Relaxed point defects in Al2Ti5N3 (R-3m)

Each is one defect in a periodic cell, named by the atoms that it adds and removes. Nearby atoms may have rearranged, and its site needn't be the most stable one. Unless it was free, the lattice is the bulk crystal's, which may come from another functional.

One Ti vacancy (Al18N27Ti44), relaxed in r2SCAN:
89
Lattice="-2.9799 3.4409 16.0449 -7.4498 -4.3011 16.0449 -1.49 -0.8602 32.0897" pbc="T T T"
Ti -1.49 0.86 6.849
Ti -2.983 -1.722 6.855
N -1.49 -0.86 8.021
Al -2.964 -1.711 11.44
Al -1.483 0.857 11.431
Ti -4.471 -2.581 13.659
Ti -2.947 -0.02 13.689
N -5.961 -3.442 14.791
N -4.469 -0.859 14.79
N -1.541 -0.889 14.826
N -2.969 1.714 14.794
Ti -5.936 -1.734 16.095
Ti -3.005 -1.735 16.094
N -4.47 -2.581 17.322
N -2.976 0.002 17.282
Ti -5.966 -3.444 18.438
Ti -4.469 -0.853 18.437
Ti -1.487 -0.859 18.411
Ti -2.98 1.72 18.424
Al -7.454 -4.304 20.656
Al -5.968 -1.715 20.66
Al -2.969 -1.714 20.661
Al -4.47 0.863 20.659
Ti -5.963 -3.443 22.893
Ti -7.451 -0.859 22.902
Ti -4.469 -0.861 22.898
Ti -1.492 -0.862 22.9
Ti -2.98 1.72 22.894
N -7.449 -2.58 24.066
N -4.467 -2.579 24.066
N -5.96 0 24.067
N -2.98 -0.003 24.066
Ti -7.448 -4.3 25.228
Ti -5.957 -1.721 25.223
Ti -4.467 0.86 25.222
Ti -2.979 -1.72 25.251
Al -5.967 -3.445 27.476
Al -7.45 -0.879 27.485
Al -4.479 -0.855 27.481
Al -1.482 -0.855 27.482
Al -2.979 1.728 27.476
Ti -8.907 -1.739 29.734
Ti -5.994 -1.738 29.735
Ti -2.98 -1.721 29.713
Ti -4.47 0.899 29.734
N -4.48 -2.587 30.838
N -5.959 0 30.835
N -2.98 0.012 30.839
N -7.45 -2.522 30.872
Ti -8.915 -3.456 32.046
Ti -5.985 -3.456 32.045
Ti -4.473 -0.859 32.074
Ti -7.45 -0.833 32.14
N -7.45 -4.301 33.316
N -8.94 -1.725 33.328
N -5.959 -1.725 33.328
N -2.98 -1.72 33.334
N -4.466 0.862 33.327
Ti -7.449 -2.582 34.455
Ti -4.47 -2.581 34.468
Ti -5.953 -0.003 34.482
Ti -2.981 0 34.469
Al -8.938 -3.443 36.698
Al -5.962 -3.442 36.698
Al -7.449 -0.87 36.705
Al -4.468 -0.862 36.704
Ti -7.449 -2.583 38.947
Ti -5.96 0.001 38.943
N -7.449 -4.301 40.113
N -8.939 -1.72 40.111
N -5.96 -1.72 40.112
N -4.472 0.862 40.111
Ti -8.941 -3.441 41.269
Ti -5.958 -3.44 41.288
Ti -7.449 -0.857 41.267
Ti -4.469 -0.857 41.267
Al -7.466 -2.571 43.53
Al -5.96 -0.011 43.526
Ti -8.939 -3.403 45.779
Ti -7.482 -0.881 45.78
N -8.889 -1.75 46.917
Ti -8.937 -5.16 48.121
Ti -10.43 -2.551 48.091
Ti -5.96 -0.003 48.119
N -8.944 -3.439 49.373
N -7.454 -0.858 49.373
Ti -8.941 -1.719 50.499
Al -10.431 -2.578 52.743
Ti -10.43 -2.581 57.314

One Al vacancy (Al17N27Ti45, net moment 2.1 μB), relaxed in r2SCAN:
89
Lattice="-2.9799 3.4409 16.0449 -7.4498 -4.3011 16.0449 -1.49 -0.8602 32.0897" pbc="T T T"
Ti -2.983 -1.722 6.859
Ti -1.499 0.865 6.857
N -1.491 -0.861 8.009
Al -2.98 -1.72 11.429
Al -1.49 0.86 11.426
Ti -4.471 -2.581 13.657
Ti -2.981 0 13.658
N -5.961 -3.442 14.805
N -4.469 -0.86 14.804
N -1.49 -0.86 14.804
N -2.98 1.722 14.805
Ti -7.45 -4.301 16.058
Ti -2.98 -1.72 16.052
N -4.481 -2.587 17.301
N -2.98 0.012 17.302
Ti -5.947 -3.434 18.434
Ti -4.472 -0.859 18.437
Ti -1.487 -0.858 18.438
Ti -2.979 1.706 18.434
Al -5.971 -1.738 20.661
Al -2.979 -1.72 20.66
Al -4.459 0.881 20.661
Ti -5.952 -3.437 22.901
Ti -7.451 -0.858 22.904
Ti -4.475 -0.858 22.9
Ti -1.487 -0.858 22.899
Ti -2.981 1.71 22.902
N -7.45 -2.58 24.054
N -4.477 -2.585 24.051
N -5.96 0 24.066
N -2.98 0.008 24.052
Ti -7.449 -4.3 25.217
Ti -5.96 -1.721 25.226
Ti -2.979 -1.72 25.223
Ti -4.468 0.862 25.225
Al -5.962 -3.442 27.471
Al -7.451 -0.859 27.473
Al -4.469 -0.859 27.471
Al -1.488 -0.859 27.472
Al -2.98 1.721 27.471
Ti -7.452 -4.302 29.704
Ti -8.942 -1.72 29.699
Ti -5.96 -1.719 29.702
Ti -2.978 -1.72 29.699
Ti -4.47 0.86 29.703
N -7.449 -2.581 30.848
N -4.47 -2.581 30.847
N -5.96 0 30.849
N -2.978 -0.001 30.85
Ti -8.938 -3.439 32.093
Ti -5.96 -3.441 32.093
Ti -7.45 -0.863 32.093
Ti -4.469 -0.864 32.093
N -7.448 -4.3 33.335
N -8.938 -1.722 33.348
N -5.96 -1.723 33.335
N -2.982 -1.722 33.347
N -4.46 0.854 33.347
Ti -7.452 -2.579 34.483
Ti -4.468 -2.579 34.482
Ti -5.959 -0.002 34.482
Ti -2.992 0.008 34.479
Al -8.95 -3.421 36.707
Al -5.96 -3.441 36.709
Al -7.471 -0.861 36.706
Al -4.447 -0.861 36.706
Ti -7.448 -2.583 38.949
Ti -5.96 -0.006 38.944
N -7.45 -4.301 40.111
N -8.939 -1.721 40.099
N -5.96 -1.72 40.111
N -4.463 0.856 40.097
Ti -8.939 -3.439 41.271
Ti -5.958 -3.44 41.274
Ti -7.451 -0.86 41.27
Ti -4.467 -0.86 41.27
Al -7.45 -2.582 43.518
Al -5.958 0 43.516
Ti -8.94 -3.443 45.744
Ti -7.449 -0.861 45.746
N -8.94 -1.72 46.892
Ti -10.427 -2.58 48.138
Ti -7.453 -2.58 48.138
Ti -5.962 0.002 48.138
N -8.94 -3.439 49.392
N -7.452 -0.859 49.38
Ti -8.939 -1.723 50.527
Al -10.418 -2.599 52.752
Ti -10.428 -2.581 57.316

One N vacancy (Al18N26Ti45), relaxed in r2SCAN:
89
Lattice="-2.9799 3.4409 16.0449 -7.4498 -4.3011 16.0449 -1.49 -0.8602 32.0897" pbc="T T T"
Ti -2.98 -1.721 6.863
Ti -1.492 0.859 6.863
N -1.49 -0.86 8.024
Al -2.987 -1.725 11.424
Al -1.486 0.859 11.429
Ti -2.983 0 13.646
Ti -4.469 -2.58 13.673
N -5.954 -3.438 14.799
N -4.469 -0.865 14.799
N -1.492 -0.861 14.812
N -2.971 1.716 14.8
Ti -1.541 0.89 15.983
Ti -7.439 -4.295 16.062
Ti -2.969 -1.714 16.056
Ti -4.47 0.848 16.062
N -4.47 -2.581 17.285
N -2.974 -0.005 17.283
Ti -2.958 1.708 18.415
Ti -5.946 -3.433 18.451
Ti -4.47 -0.876 18.452
Ti -1.52 -0.877 18.456
Al -7.449 -4.301 20.661
Al -5.962 -1.72 20.667
Al -2.979 -1.72 20.668
Al -4.47 0.859 20.661
Ti -5.963 -3.443 22.907
Ti -7.45 -0.862 22.9
Ti -4.471 -0.859 22.906
Ti -1.492 -0.861 22.9
Ti -2.982 1.72 22.908
N -7.45 -2.581 24.068
N -4.47 -2.581 24.066
N -5.959 -0.001 24.069
N -2.98 0 24.069
Ti -7.448 -4.3 25.234
Ti -5.96 -1.72 25.234
Ti -2.978 -1.72 25.232
Ti -4.468 0.861 25.236
Al -5.965 -3.444 27.474
Al -7.45 -0.852 27.469
Al -4.463 -0.863 27.471
Al -1.497 -0.864 27.471
Al -2.979 1.725 27.474
Ti -7.45 -4.301 29.728
Ti -8.941 -1.718 29.691
Ti -5.958 -1.718 29.691
Ti -2.979 -1.72 29.698
Ti -4.471 0.858 29.69
N -4.478 -2.586 30.844
N -5.964 0.003 30.844
N -2.979 0.01 30.844
N -7.45 -2.578 30.856
Ti -5.909 -3.411 32.027
Ti -2.98 1.662 32.028
Ti -7.449 -0.872 32.1
Ti -4.481 -0.854 32.107
N -8.932 -1.723 33.328
N -5.968 -1.723 33.328
N -2.98 -1.721 33.343
N -4.472 0.868 33.328
Ti -4.492 -2.594 34.46
Ti -7.45 -2.548 34.5
Ti -5.974 0.008 34.497
Ti -2.98 0.025 34.459
Al -8.933 -3.445 36.71
Al -5.968 -3.445 36.71
Al -7.45 -0.862 36.712
Al -4.471 -0.859 36.706
Ti -7.452 -2.58 38.945
Ti -5.959 -0.002 38.951
N -7.451 -4.302 40.11
N -8.94 -1.721 40.113
N -5.96 -1.72 40.113
N -4.47 0.86 40.113
Ti -8.938 -3.44 41.278
Ti -5.96 -3.441 41.272
Ti -7.449 -0.86 41.279
Ti -4.468 -0.859 41.281
Al -7.442 -2.585 43.514
Al -5.959 0.007 43.516
Ti -8.938 -3.443 45.736
Ti -7.447 -0.86 45.736
N -8.937 -1.722 46.901
Ti -7.46 -2.574 48.145
N -8.938 -3.433 49.373
N -7.456 -0.866 49.373
Ti -8.912 -1.737 50.545
Al -10.43 -2.572 52.755
Ti -10.428 -2.58 57.323
